Relaxed structures: Pnma Sr3SiO(100) on P41212 SiO2(100)

1 cell of Sr3SiO(100) on 2 of SiO2(100), with [001] along [001]; the film is strained by −1.5% and −3.7% in the plane and +2.0% along its normal. The learned potential PET-MAD placed the film on the substrate, for up to three pairs of terminations. DFT then relaxed up to 6 Å on each side of the interface, with the rest of the substrate held and the rest of the film rigid, and the same atoms of each slab alone.

The interface (78 O, 46 Si and 42 Sr atoms), relaxed in r2SCAN+rVV10:
166
Lattice="0 6.8552 0 -9.9073 0 0 0 0 57.6" pbc="T T F"
O -8.771 3.572 7.083
O -3.817 3.572 7.083
O -6.868 5.474 7.643
O -1.915 5.474 7.643
O -9.279 6.293 7.563
O -4.325 6.293 7.563
Si -8.415 4.84 7.846
Si -3.462 4.84 7.846
Si -5.82 6.593 7.888
Si -0.867 6.593 7.888
O -6.242 1.179 8.354
O -1.288 1.179 8.354
O -8.565 4.765 9.503
O -3.611 4.765 9.503
Si -6.471 1.758 9.879
Si -1.517 1.758 9.879
O -8.001 2.177 10.075
O -3.048 2.177 10.075
O -5.515 3.012 10.163
O -0.561 3.012 10.163
Si -8.929 3.47 10.385
Si -3.975 3.47 10.385
O -6.112 0.462 10.787
O -1.158 0.462 10.787
O -8.733 3.877 11.935
O -3.779 3.877 11.935
Si -5.918 0 12.33
Si -0.964 0 12.33
O -9.338 6.405 12.54
O -4.385 6.405 12.54
O -6.862 5.591 12.669
O -1.908 5.591 12.669
Si -8.395 5.141 12.879
Si -3.441 5.141 12.879
O -6.256 1.264 13.274
O -1.303 1.264 13.274
O -8.605 4.691 14.412
O -3.651 4.691 14.412
Si -6.466 1.714 14.807
Si -1.513 1.714 14.807
O -7.999 2.164 15.017
O -3.046 2.164 15.017
O -5.523 2.978 15.145
O -0.569 2.978 15.145
Si -8.943 3.428 15.355
Si -3.989 3.428 15.355
O -6.128 0.45 15.751
O -1.174 0.45 15.751
O -8.733 3.877 16.889
O -3.779 3.877 16.889
Si -5.918 0 17.284
Si -0.964 0 17.284
O -9.338 6.405 17.494
O -4.385 6.405 17.494
O -6.862 5.591 17.622
O -1.908 5.591 17.622
Si -8.395 5.141 17.832
Si -3.441 5.141 17.832
O -6.256 1.264 18.228
O -1.303 1.264 18.228
O -8.605 4.691 19.365
O -3.651 4.691 19.365
Si -6.466 1.714 19.761
Si -1.513 1.714 19.761
O -7.999 2.164 19.971
O -3.046 2.164 19.971
O -5.523 2.978 20.099
O -0.569 2.978 20.099
Si -8.943 3.428 20.309
Si -3.989 3.428 20.309
O -6.111 0.38 20.614
O -1.161 0.384 20.622
O -8.752 3.914 21.846
O -3.799 3.913 21.848
Si -5.985 0.072 22.192
Si -1.032 0.07 22.199
O -9.438 6.417 22.536
O -4.484 6.418 22.533
O -6.936 5.696 22.649
O -1.983 5.691 22.652
Si -8.456 5.165 22.815
Si -3.503 5.165 22.815
O -6.433 1.468 22.88
O -1.482 1.457 22.902
O -8.506 4.682 24.379
O -3.557 4.687 24.384
Si -6.421 1.802 24.481
Si -1.461 1.798 24.502
O -5.55 3.179 24.708
O -0.6 3.18 24.714
O -7.968 2.145 24.958
O -3.014 2.144 24.975
O -5.707 0.577 25.18
O -0.748 0.578 25.212
Si -8.993 3.399 25.397
Si -4.042 3.404 25.396
Sr -6.56 5.369 25.9
Sr -1.627 5.374 25.918
Sr -9.193 0.533 27.232
Sr -4.249 0.659 27.18
Si -9.09 4.01 27.606
Si -4.148 3.98 27.628
O -6.761 0.284 27.712
O -1.862 0.296 27.72
Sr -1.617 2.261 29.03
Sr -6.82 2.231 29.06
Sr -6.579 5.723 29.542
Sr -1.936 5.754 29.566
Si -9.194 0.411 30.968
Sr -4.229 3.455 31.12
O -6.693 3.745 31.115
O -1.767 3.749 31.112
Sr -9.187 4.061 31.146
Si -4.252 0.31 31.276
Sr -7.003 1.864 32.713
Sr -1.467 1.87 32.719
Sr -6.424 5.295 33.11
Sr -2.049 5.293 33.111
Sr -4.232 0.723 34.65
Si -9.183 3.718 34.554
O -1.759 0.348 34.725
O -6.71 0.35 34.725
Sr -9.186 6.832 34.8
Si -4.237 3.837 34.895
Sr -6.993 2.259 36.336
Sr -1.462 2.257 36.341
Sr -6.413 5.688 36.737
Sr -2.045 5.685 36.737
Si -9.194 0.409 38.176
Sr -4.232 3.403 38.275
O -6.711 3.777 38.348
O -1.755 3.778 38.349
Sr -9.186 4.15 38.42
Si -4.232 0.29 38.523
Sr -7.003 1.864 39.961
Sr -1.467 1.87 39.967
Sr -6.424 5.295 40.358
Sr -2.049 5.293 40.36
Si -9.183 3.718 41.803
Sr -4.232 0.723 41.899
O -1.759 0.348 41.973
O -6.71 0.35 41.974
Sr -9.186 6.832 42.048
Si -4.237 3.837 42.143
Sr -6.993 2.259 43.585
Sr -1.462 2.257 43.59
Sr -6.413 5.688 43.986
Sr -2.045 5.685 43.985
Si -9.188 0.387 45.345
Sr -4.23 3.453 45.619
O -6.722 3.788 45.576
O -1.74 3.788 45.577
Sr -9.182 4.13 45.613
Si -4.231 0.242 45.785
Sr -6.954 1.807 47.124
Sr -1.509 1.809 47.126
Sr -6.553 5.309 47.668
Sr -1.903 5.309 47.667
Si -9.183 3.67 48.892
Si -4.231 3.616 49.026
O -6.77 0.516 49.234
O -1.698 0.518 49.236
Sr -4.231 0.334 49.277
Sr -9.185 6.831 49.578
Sr -6.76 2.613 50.502
Sr -1.702 2.613 50.502

The strained slab of Pnma Sr3SiO(100) alone (14 O, 14 Si and 42 Sr atoms), relaxed in r2SCAN+rVV10:
70
Lattice="0 6.8552 0 -9.9073 0 0 0 0 38.4" pbc="T T F"
Sr -6.662 4.937 7.027
Sr -1.771 4.936 7.028
Sr -4.216 0.668 8.134
O -6.648 0.153 8.34
O -1.784 0.152 8.341
Sr -9.17 0.372 8.327
Si -9.17 3.936 8.53
Si -4.216 3.9 8.609
Sr -6.831 2.223 9.898
Sr -1.601 2.223 9.901
Sr -6.481 5.713 10.413
Sr -1.951 5.713 10.414
Si -9.17 0.452 11.754
Sr -9.169 4.082 11.947
Sr -4.216 3.447 11.955
O -6.68 3.752 11.971
O -1.752 3.753 11.972
Si -4.215 0.315 12.127
Sr -6.983 1.867 13.563
Sr -1.447 1.873 13.569
Sr -6.404 5.298 13.961
Sr -2.029 5.296 13.961
Si -9.163 3.721 15.405
Sr -4.212 0.726 15.501
O -6.69 0.353 15.576
O -1.739 0.351 15.575
Si -4.217 3.84 15.745
Sr -9.166 6.835 15.65
Sr -6.973 2.262 17.187
Sr -1.442 2.26 17.192
Sr -6.393 5.691 17.587
Sr -2.025 5.688 17.587
Si -9.174 0.412 19.026
Sr -4.212 3.406 19.126
O -6.691 3.78 19.198
O -1.735 3.781 19.2
Sr -9.166 4.153 19.271
Si -4.212 0.293 19.374
Sr -6.983 1.867 20.812
Sr -1.447 1.873 20.818
Sr -6.404 5.298 21.209
Sr -2.029 5.296 21.21
Sr -4.212 0.726 22.749
Si -9.163 3.721 22.653
O -6.69 0.353 22.824
O -1.739 0.351 22.824
Sr -9.166 6.835 22.899
Si -4.217 3.84 22.994
Sr -6.973 2.262 24.435
Sr -1.442 2.26 24.44
Sr -6.393 5.691 24.836
Sr -2.025 5.688 24.836
Si -9.168 0.39 26.195
O -6.702 3.791 26.426
O -1.72 3.791 26.427
Sr -4.21 3.456 26.47
Sr -9.162 4.133 26.464
Si -4.211 0.245 26.635
Sr -6.934 1.81 27.974
Sr -1.488 1.812 27.976
Sr -6.534 5.312 28.518
Sr -1.883 5.312 28.518
Si -9.163 3.673 29.743
Si -4.211 3.619 29.877
Sr -4.212 0.337 30.127
O -6.75 0.519 30.085
O -1.679 0.521 30.086
Sr -9.165 6.834 30.429
Sr -6.74 2.616 31.353
Sr -1.682 2.616 31.352

The interface (78 O, 46 Si and 42 Sr atoms), relaxed in r2SCAN+rVV10:
166
Lattice="0 6.8552 0 -9.9073 0 0 0 0 60.48" pbc="T T F"
O -6.232 0.324 7.791
O -1.278 0.324 7.791
Si -5.951 0.175 9.268
Si -0.997 0.175 9.268
O -9.335 6.581 9.738
O -4.381 6.581 9.738
O -6.78 5.717 10.051
O -1.826 5.717 10.051
O -6.258 1.395 10.338
O -1.304 1.395 10.338
Si -8.303 5.606 10.343
Si -3.35 5.606 10.343
O -8.747 4.533 11.391
O -3.793 4.533 11.391
Si -6.527 1.703 11.876
Si -1.573 1.703 11.876
O -8.092 2.079 12.111
O -3.138 2.079 12.111
O -5.633 2.967 12.356
O -0.68 2.967 12.356
Si -9.031 3.332 12.467
Si -4.078 3.332 12.467
O -6.164 0.414 12.79
O -1.21 0.414 12.79
O -8.733 3.877 13.941
O -3.779 3.877 13.941
Si -5.918 0 14.337
Si -0.964 0 14.337
O -9.338 6.405 14.547
O -4.385 6.405 14.547
O -6.862 5.591 14.675
O -1.908 5.591 14.675
Si -8.395 5.141 14.885
Si -3.441 5.141 14.885
O -6.256 1.264 15.28
O -1.303 1.264 15.28
O -8.605 4.691 16.418
O -3.651 4.691 16.418
Si -6.466 1.714 16.813
Si -1.513 1.714 16.813
O -7.999 2.164 17.023
O -3.046 2.164 17.023
O -5.523 2.978 17.152
O -0.569 2.978 17.152
Si -8.943 3.428 17.361
Si -3.989 3.428 17.361
O -6.128 0.45 17.757
O -1.174 0.45 17.757
O -8.733 3.877 18.895
O -3.779 3.877 18.895
Si -5.918 0 19.29
Si -0.964 0 19.29
O -9.338 6.405 19.5
O -4.385 6.405 19.5
O -6.862 5.591 19.628
O -1.908 5.591 19.628
Si -8.395 5.141 19.838
Si -3.441 5.141 19.838
O -6.256 1.264 20.234
O -1.303 1.264 20.234
O -8.605 4.691 21.372
O -3.651 4.691 21.372
Si -6.466 1.714 21.767
Si -1.513 1.714 21.767
O -7.999 2.164 21.977
O -3.046 2.164 21.977
O -5.523 2.978 22.105
O -0.569 2.978 22.105
Si -8.943 3.428 22.315
Si -3.989 3.428 22.315
O -6.144 0.398 22.65
O -1.175 0.404 22.654
O -8.73 3.904 23.849
O -3.78 3.907 23.847
Si -5.956 0.069 24.22
Si -0.994 0.069 24.223
O -9.385 6.42 24.482
O -4.432 6.434 24.458
O -6.897 5.67 24.664
O -1.945 5.673 24.65
Si -8.426 5.169 24.793
Si -3.476 5.184 24.776
O -6.289 1.42 25.023
O -1.328 1.417 25.029
O -3.688 4.729 26.34
O -8.622 4.698 26.355
Si -6.527 1.587 26.674
Si -1.578 1.59 26.678
O -8.153 2.078 26.727
O -3.202 2.104 26.71
O -5.707 3.074 26.972
O -0.747 3.065 26.98
Si -4.117 3.357 27.143
Si -9.065 3.333 27.172
Sr -7.129 5.722 28.308
Sr -2.218 5.75 28.323
O -8.745 3.601 28.749
O -3.798 3.644 28.717
Sr -9.678 1.141 29.537
Sr -4.739 1.268 29.514
O -7.169 0.886 29.884
O -2.268 0.886 29.896
Si -9.598 4.782 30.036
Si -4.66 4.679 30.082
Sr -7.358 2.892 31.245
Sr -2.177 2.89 31.272
Sr -7.086 6.359 31.818
Sr -2.387 6.374 31.851
Si -9.66 0.991 33.177
Sr -4.702 4.035 33.364
O -7.154 4.326 33.378
O -2.224 4.332 33.39
Sr -9.648 4.601 33.383
Si -4.709 0.877 33.513
Sr -7.461 2.43 34.963
Sr -1.925 2.436 34.969
Sr -6.882 5.861 35.36
Sr -2.506 5.859 35.361
Si -9.64 4.284 36.804
Sr -4.69 1.289 36.9
Sr -9.643 0.543 37.05
O -7.167 0.916 36.975
O -2.217 0.914 36.975
Si -4.694 4.403 37.145
Sr -7.451 2.825 38.587
Sr -1.919 2.823 38.591
Sr -6.871 6.254 38.987
Sr -2.502 6.251 38.987
Si -9.651 0.975 40.426
Sr -4.69 3.969 40.526
O -7.169 4.343 40.598
O -2.213 4.344 40.6
Sr -9.644 4.716 40.67
Si -4.689 0.856 40.773
Sr -7.461 2.43 42.211
Sr -1.925 2.436 42.218
Sr -6.882 5.861 42.609
Sr -2.506 5.859 42.61
Sr -4.69 1.289 44.149
Si -9.64 4.284 44.053
O -7.167 0.916 44.224
O -2.217 0.914 44.223
Sr -9.643 0.543 44.298
Si -4.694 4.403 44.394
Sr -7.451 2.825 45.835
Sr -1.919 2.823 45.84
Sr -6.871 6.254 46.236
Sr -2.502 6.251 46.235
Si -9.645 0.953 47.595
O -7.18 4.354 47.826
O -2.197 4.354 47.827
Sr -4.688 4.019 47.87
Sr -9.64 4.696 47.864
Si -4.688 0.808 48.035
Sr -7.411 2.373 49.374
Sr -1.966 2.375 49.376
Sr -7.011 5.875 49.918
Sr -2.361 5.875 49.917
Si -9.641 4.235 51.143
Si -4.689 4.182 51.276
Sr -4.689 0.9 51.527
O -7.227 1.082 51.484
O -2.156 1.084 51.486
Sr -9.643 0.541 51.828
Sr -7.218 3.179 52.753
Sr -2.16 3.179 52.752
